Relaxed structures: P2/c InNbO4(010) on I41/a BaWO4(101)

3 cells of InNbO4(010) on 2 of BaWO4(101), with [10-1] along [11-1]; the film is strained by +4.2% and −1.1% in the plane and −1.6% along its normal. The learned potential PET-MAD placed the film on the substrate, for up to three pairs of terminations. DFT then relaxed up to 6 Å on each side of the interface, with the rest of the substrate held and the rest of the film rigid, and the same atoms of each slab alone.

The strained slab of P2/c InNbO4(010) alone (24 In, 24 Nb and 96 O atoms), relaxed in r2SCAN+rVV10:
144
Lattice="-2.8045 6.8779 0 -8.4136 -6.8779 0 0 0 34.56" pbc="T T F"
O -7.883 -2.952 6.576
O -5.164 -1.639 6.576
O -1.339 -0.659 6.576
O -9.838 0.654 6.576
O -6.014 1.633 6.576
O -3.294 2.947 6.576
In -9.796 -3.441 7.254
In -3.252 -1.148 7.255
In -7.927 1.145 7.255
Nb -6.524 -2.296 7.653
Nb -11.198 -0.003 7.653
Nb -4.654 2.289 7.652
O -5.563 -3.958 8.197
O -10.237 -1.665 8.197
O -7.48 -0.631 8.195
O -3.693 0.628 8.197
O -0.936 1.662 8.195
O -5.61 3.955 8.195
O -7.871 -2.824 9.341
O -5.166 -1.762 9.341
O -1.327 -0.532 9.341
O -9.84 0.53 9.341
O -6.002 1.761 9.341
O -3.296 2.823 9.341
Nb -8.856 -1.146 9.79
Nb -2.312 1.147 9.79
Nb -6.986 3.44 9.79
In -7.452 -4.586 10.512
In -5.582 0 10.512
In -3.713 4.585 10.512
O -5.379 -4.288 10.952
O -10.053 -1.995 10.952
O -7.657 -0.299 10.952
O -3.509 0.298 10.952
O -1.113 1.994 10.952
O -5.787 4.287 10.952
O -7.7 -3.16 12.259
O -5.331 -1.421 12.264
O -1.156 -0.867 12.259
O -10.006 0.872 12.264
O -5.83 1.425 12.259
O -3.462 3.165 12.264
In -9.787 -3.44 12.65
In -3.243 -1.147 12.65
In -7.917 1.145 12.65
Nb -6.517 -2.293 13.439
Nb -11.191 0 13.439
Nb -4.648 2.293 13.439
O -5.475 -3.966 13.832
O -10.149 -1.673 13.832
O -7.558 -0.619 13.833
O -3.605 0.619 13.832
O -1.014 1.673 13.833
O -5.688 3.966 13.833
O -7.814 -2.821 15.037
O -5.22 -1.765 15.038
O -1.27 -0.528 15.037
O -9.894 0.527 15.038
O -5.945 1.765 15.037
O -3.35 2.82 15.038
Nb -8.854 -1.146 15.432
Nb -2.311 1.147 15.432
Nb -6.985 3.44 15.432
In -7.451 -4.585 16.221
In -5.581 0 16.221
In -3.711 4.585 16.221
O -5.363 -4.308 16.61
O -10.037 -2.015 16.61
O -7.667 -0.278 16.61
O -3.493 0.277 16.61
O -1.124 2.015 16.61
O -5.798 4.308 16.61
O -7.7 -3.16 17.949
O -1.156 -0.867 17.949
O -5.83 1.425 17.949
O -5.331 -1.421 17.955
O -10.006 0.872 17.955
O -3.462 3.165 17.955
In -9.787 -3.44 18.341
In -3.243 -1.147 18.341
In -7.917 1.145 18.341
Nb -6.517 -2.293 19.13
Nb -11.191 0 19.13
Nb -4.648 2.293 19.13
O -5.475 -3.966 19.523
O -10.149 -1.673 19.523
O -7.558 -0.619 19.524
O -3.605 0.619 19.523
O -1.014 1.673 19.524
O -5.688 3.966 19.524
O -7.814 -2.821 20.728
O -5.22 -1.765 20.729
O -1.27 -0.528 20.728
O -9.894 0.527 20.729
O -5.945 1.765 20.728
O -3.35 2.82 20.729
Nb -8.854 -1.146 21.122
Nb -2.311 1.147 21.122
Nb -6.985 3.44 21.122
In -7.451 -4.585 21.911
In -5.581 0 21.911
In -3.711 4.585 21.911
O -5.363 -4.308 22.3
O -10.037 -2.015 22.3
O -7.667 -0.278 22.3
O -3.493 0.277 22.3
O -1.124 2.015 22.3
O -5.798 4.308 22.3
O -7.714 -3.142 23.607
O -5.317 -1.444 23.61
O -1.171 -0.849 23.607
O -9.992 0.849 23.61
O -5.845 1.444 23.607
O -3.448 3.142 23.61
In -9.787 -3.438 24.048
In -3.243 -1.146 24.048
In -7.917 1.147 24.048
Nb -6.519 -2.289 24.766
Nb -11.193 0.003 24.766
Nb -4.649 2.296 24.766
O -5.528 -3.97 25.214
O -10.202 -1.677 25.214
O -7.505 -0.616 25.213
O -3.658 0.616 25.214
O -0.962 1.677 25.213
O -5.636 3.969 25.213
O -7.894 -2.807 26.374
O -5.151 -1.782 26.375
O -1.35 -0.514 26.374
O -9.826 0.511 26.375
O -6.024 1.779 26.374
O -3.282 2.803 26.375
Nb -8.865 -1.152 26.909
Nb -2.321 1.141 26.909
Nb -6.995 3.434 26.909
In -7.463 -4.587 27.304
In -5.594 -0.002 27.304
In -3.724 4.583 27.304
O -5.552 -4.101 27.987
O -10.226 -1.809 27.987
O -7.501 -0.49 27.986
O -3.683 0.484 27.987
O -0.958 1.803 27.986
O -5.632 4.095 27.986
